Relaxed crystal structures

YZrF7 (P21), relaxed in r2SCAN:
{"group": "P2_1", "cell": {"a": 6.036, "b": 5.77, "c": 8.219, "beta": 103.11}, "sites": [["Y", "2a", 0.152, 0.25, 0.1871], ["Zr", "2a", 0.3162, 0.2427, 0.7258], ["F", "2a", 0.3628, 0.2412, 0.9755], ["F", "2a", 0.2659, 0.2484, 0.4759], ["F", "2a", 0.5629, 0.004, 0.7352], ["F", "2a", 0.0695, 0.4823, 0.7086], ["F", "2a", 0.569, 0.4796, 0.7458], ["F", "2a", 0.1002, 0.9716, 0.7093], ["F", "2a", 0.9632, 0.0421, -0.0174]]}

KCdZrF7 (Cmcm), relaxed in r2SCAN:
{"group": "Cmcm", "cell": {"a": 6.834, "b": 10.927, "c": 8.466}, "sites": [["K", "4a", 0, 0, 0], ["Zr", "4c", 0, 0.3026, 0.25], ["Cd", "4c", 0, 0.6911, 0.25], ["F", "4c", 0, 0.4885, 0.25], ["F", "8g", 0.2948, 0.3574, 0.25], ["F", "8g", 0.1772, 0.1447, 0.25], ["F", "8f", 0, 0.2887, 0.0124]]}

BaZrF6 (R-3), relaxed in r2SCAN:
{"group": "R-3", "cell": {"a": 7.42, "c": 7.485}, "sites": [["Zr", "3a", 0, 0, 0], ["Ba", "3b", 0, 0, 0.5], ["F", "18f", 0.0645, 0.2369, 0.1684]]}

KPbZrF7 (Cmcm), relaxed in r2SCAN:
{"group": "Cmcm", "cell": {"a": 7.321, "b": 11.353, "c": 8.675}, "sites": [["K", "4a", 0, 0, 0], ["Zr", "4c", 0, 0.2765, 0.25], ["Pb", "4c", 0, 0.673, 0.25], ["F", "4c", 0, 0.4549, 0.25], ["F", "8g", 0.2746, 0.3319, 0.25], ["F", "8g", 0.1654, 0.1234, 0.25], ["F", "8f", 0, 0.2576, 0.018]]}

CsZrF5 (C2/c), relaxed in r2SCAN:
{"group": "C2/c", "cell": {"a": 9.258, "b": 9.618, "c": 6.764, "beta": 114.25}, "sites": [["Cs", "4e", 0, 0.6033, 0.25], ["Zr", "4e", 0, 0.068, 0.25], ["F", "4e", 0, 0.2723, 0.25], ["F", "8f", 0.0063, 0.1156, 0.9449], ["F", "8f", 0.2329, 0.041, 0.3781]]}

PbZrF6 (C2/m), relaxed in r2SCAN:
{"group": "C2/m", "cell": {"a": 11.153, "b": 7.547, "c": 5.27, "beta": 90.05}, "sites": [["Pb", "4i", 0.2486, 0, 0.4704], ["Zr", "4g", 0, 0.25, 0], ["F", "4i", 0.0573, 0, 0.1852], ["F", "4i", 0.4196, 0, 0.1412], ["F", "8j", 0.1111, 0.3125, 0.2941], ["F", "8j", 0.1457, 0.1869, 0.7846]]}

BiZrF7 (P21), relaxed in r2SCAN:
{"group": "P2_1", "cell": {"a": 6.259, "b": 5.751, "c": 8.41, "beta": 101.99}, "sites": [["Bi", "2a", 0.1592, 0.25, 0.181], ["Zr", "2a", 0.3072, 0.2343, 0.7219], ["F", "2a", 0.3533, 0.2307, 0.9691], ["F", "2a", 0.2583, 0.2431, 0.4807], ["F", "2a", 0.5567, 0.006, 0.732], ["F", "2a", 0.051, 0.4444, 0.7142], ["F", "2a", 0.5334, 0.4865, 0.7428], ["F", "2a", 0.1158, 0.9474, 0.7176], ["F", "2a", 0.9351, 0.0721, 0.9684]]}

CsZrSnF7 (P-1), relaxed in r2SCAN:
{"group": "P-1", "cell": {"a": 6.815, "b": 7.109, "c": 8.791, "alpha": 98.47, "beta": 87.9, "gamma": 120.96}, "sites": [["Cs", "1a", 0, 0, 0], ["Cs", "1b", 0, 0, 0.5], ["Zr", "2i", 0.6963, 0.2803, 0.2895], ["Sn", "2i", 0.3063, 0.6739, 0.2296], ["F", "2i", 0.519, 0.4309, 0.3198], ["F", "2i", 0.9421, 0.6141, 0.2572], ["F", "2i", 0.3445, 0.0072, 0.2526], ["F", "2i", 0.0171, 0.345, 0.3444], ["F", "2i", 0.6784, 0.9655, 0.2635], ["F", "2i", 0.7177, 0.2301, 0.063], ["F", "2i", 0.6523, 0.2393, 0.5229]]}

CsPbZrF7 (C2/m), relaxed in r2SCAN:
{"group": "C2/m", "cell": {"a": 11.532, "b": 7.242, "c": 8.964, "beta": 90.47}, "sites": [["Cs", "2a", 0, 0, 0], ["Cs", "2c", 0, 0, 0.5], ["Pb", "4i", 0.3133, 0, 0.2499], ["Zr", "4i", 0.3064, 0, 0.7428], ["F", "4i", 0.2752, 0, 0.5184], ["F", "4i", 0.3174, 0, 0.968], ["F", "4i", 0.4795, 0, 0.6905], ["F", "8j", 0.1406, 0.223, 0.2458], ["F", "8j", 0.1563, 0.1659, 0.7544]]}

CsPbZrF7 (Cmc21), relaxed in r2SCAN:
{"group": "Cmc2_1", "cell": {"a": 7.249, "b": 11.646, "c": 8.962}, "sites": [["Cs", "4a", 0, 0.0011, 0], ["Pb", "4a", 0, 0.3149, 0.2559], ["Zr", "4a", 0, 0.3014, 0.7579], ["F", "4a", 0, 0.2767, 0.9818], ["F", "4a", 0, 0.3035, 0.5318], ["F", "4a", 0, 0.4754, 0.7938], ["F", "8b", 0.166, 0.1526, 0.7473], ["F", "8b", 0.2218, 0.1468, 0.2554]]}
